Relaxed structures: P63/mmc Tb(10-11) on Cmce Ga(001)

4 cells of Tb(10-11) on 6 of Ga(001), with [1-210] along [010]; the film is strained by +4.0% and +3.8% in the plane and −2.7% along its normal. The learned potential PET-MAD placed the film on the substrate, for up to three pairs of terminations. DFT then relaxed up to 6 Å on each side of the interface, with the rest of the substrate held and the rest of the film rigid, and the same atoms of each slab alone.

The interface (Ga72Tb40), relaxed in r2SCAN+rVV10:
112
Lattice="-6.5138 3.8449 0 -6.8085 -11.5346 0 0 0 38.4" pbc="T T F"
Ga -6.899 -9.657 7.111
Ga -11.192 -6.99 7.086
Ga -6.8 -6.99 7.086
Ga -9.021 -5.812 7.111
Ga -4.629 -5.812 7.111
Ga -8.922 -3.145 7.086
Ga -4.531 -3.145 7.086
Ga -6.751 -1.967 7.111
Ga -2.36 -1.967 7.111
Ga -6.653 0.7 7.086
Ga -2.261 0.7 7.086
Ga -4.482 1.877 7.111
Ga -12.35 -8.165 9.107
Ga -7.959 -8.165 9.107
Ga -10.081 -4.32 9.107
Ga -5.689 -4.32 9.107
Ga -7.811 -0.476 9.107
Ga -3.42 -0.476 9.107
Ga -7.931 -10.807 9.643
Ga -10.053 -6.962 9.643
Ga -5.662 -6.962 9.643
Ga -7.784 -3.117 9.643
Ga -3.392 -3.117 9.643
Ga -5.514 0.728 9.643
Ga -6.691 -9.013 11.287
Ga -8.813 -5.168 11.287
Ga -4.422 -5.168 11.287
Ga -6.544 -1.323 11.287
Ga -2.152 -1.323 11.287
Ga -4.274 2.522 11.287
Ga -11.172 -6.367 12.005
Ga -6.78 -6.367 12.005
Ga -8.902 -2.522 12.005
Ga -4.511 -2.522 12.005
Ga -6.633 1.323 12.005
Ga -2.241 1.323 12.005
Ga -7.915 -8.289 13.491
Ga -10.037 -4.444 13.491
Ga -5.646 -4.444 13.491
Ga -7.768 -0.6 13.491
Ga -3.376 -0.6 13.491
Ga -5.498 3.245 13.491
Ga -7.805 -10.911 14.163
Ga -10.009 -7.146 14.211
Ga -7.633 -3.125 14.192
Ga -3.353 -3.328 14.279
Ga -5.595 -7.059 14.376
Ga -5.46 0.56 14.369
Ga -8.188 -5.516 15.071
Ga -1.856 -1.534 15.329
Ga -6.828 -9.088 15.826
Ga -4.405 2.549 15.84
Ga -4.31 -5.223 15.893
Ga -6.479 -1.368 15.871
Ga -2.31 1.082 16.341
Ga -10.901 -6.318 16.445
Ga -8.723 -2.697 16.449
Ga -4.425 -2.581 16.618
Ga -6.589 1.202 16.823
Ga -6.38 -6.559 16.915
Ga -8.47 -5.064 17.567
Ga -2.478 -1.28 17.75
Ga -5.752 -8.778 18.229
Ga -12.097 -7.961 18.201
Ga -5.278 -4.496 18.284
Ga -7.457 -1.181 18.315
Ga -4.117 1.105 18.272
Ga -8.278 -9.135 18.402
Tb -10.142 -3.092 19.061
Ga -10.152 -6.266 19.165
Ga -2.96 -3.757 19.166
Ga -7.251 -3.572 19.557
Tb -4.693 -1.39 19.71
Tb -6.826 1.577 19.749
Tb -7.267 -6.618 19.821
Ga -2.022 0.122 19.841
Tb -6.334 -10.22 20.722
Tb -10.123 -8.786 20.656
Tb -4.964 -4.237 21.205
Tb -7.974 -1.443 21.238
Tb -2.502 0.216 22.782
Tb -4.365 -6.74 22.888
Tb -7.676 -4.604 22.853
Tb -5.832 2.174 22.947
Tb -7.551 -8.143 23.298
Tb -10.678 -6.397 23.329
Tb -2.565 -3.155 23.342
Tb -5.571 -1.421 23.398
Tb -6.916 -10.913 25.439
Tb -10.173 -8.99 25.439
Tb -5.14 -4.184 25.439
Tb -8.397 -2.262 25.439
Tb -5.069 -7.784 25.93
Tb -8.325 -5.862 25.93
Tb -3.293 -1.056 25.93
Tb -6.55 0.867 25.93
Tb -7.739 -8.588 28.149
Tb -10.995 -6.665 28.149
Tb -2.706 -3.782 28.149
Tb -5.963 -1.859 28.149
Tb -5.897 -5.464 28.674
Tb -9.154 -3.542 28.674
Tb -0.864 -0.658 28.674
Tb -4.121 1.264 28.674
Tb -5.335 -8.231 30.733
Tb -8.592 -6.309 30.733
Tb -3.559 -1.503 30.733
Tb -6.816 0.42 30.733
Tb -8.509 -9.894 31.191
Tb -11.766 -7.972 31.191
Tb -3.476 -5.088 31.191
Tb -6.733 -3.166 31.191

The strained slab of P63/mmc Tb(10-11) alone (Tb40), relaxed in r2SCAN+rVV10:
40
Lattice="-6.5138 3.8449 0 -6.8085 -11.5346 0 0 0 25.6" pbc="T T F"
Tb -6.875 -7.056 7.378
Tb -10.134 -5.133 7.379
Tb -1.843 -2.25 7.379
Tb -5.099 -0.327 7.378
Tb -6.766 -10.587 7.842
Tb -10.022 -8.665 7.843
Tb -4.989 -3.859 7.841
Tb -8.247 -1.936 7.84
Tb -4.429 -6.63 9.905
Tb -7.686 -4.706 9.904
Tb -2.654 0.098 9.906
Tb -5.911 2.021 9.905
Tb -7.618 -8.309 10.404
Tb -10.875 -6.387 10.404
Tb -2.585 -3.505 10.404
Tb -5.842 -1.581 10.403
Tb -7.014 -11.006 12.551
Tb -10.271 -9.084 12.551
Tb -5.238 -4.278 12.551
Tb -8.495 -2.355 12.551
Tb -5.166 -7.878 13.042
Tb -8.423 -5.956 13.042
Tb -3.391 -1.149 13.042
Tb -6.647 0.773 13.042
Tb -7.836 -8.681 15.261
Tb -11.093 -6.759 15.261
Tb -2.804 -3.875 15.261
Tb -6.061 -1.953 15.261
Tb -5.995 -5.558 15.785
Tb -9.252 -3.636 15.785
Tb -0.962 -0.752 15.785
Tb -4.219 1.171 15.785
Tb -5.433 -8.325 17.845
Tb -8.689 -6.402 17.845
Tb -3.657 -1.596 17.845
Tb -6.914 0.326 17.845
Tb -8.607 -9.988 18.303
Tb -11.864 -8.065 18.303
Tb -3.574 -5.182 18.303
Tb -6.831 -3.259 18.303
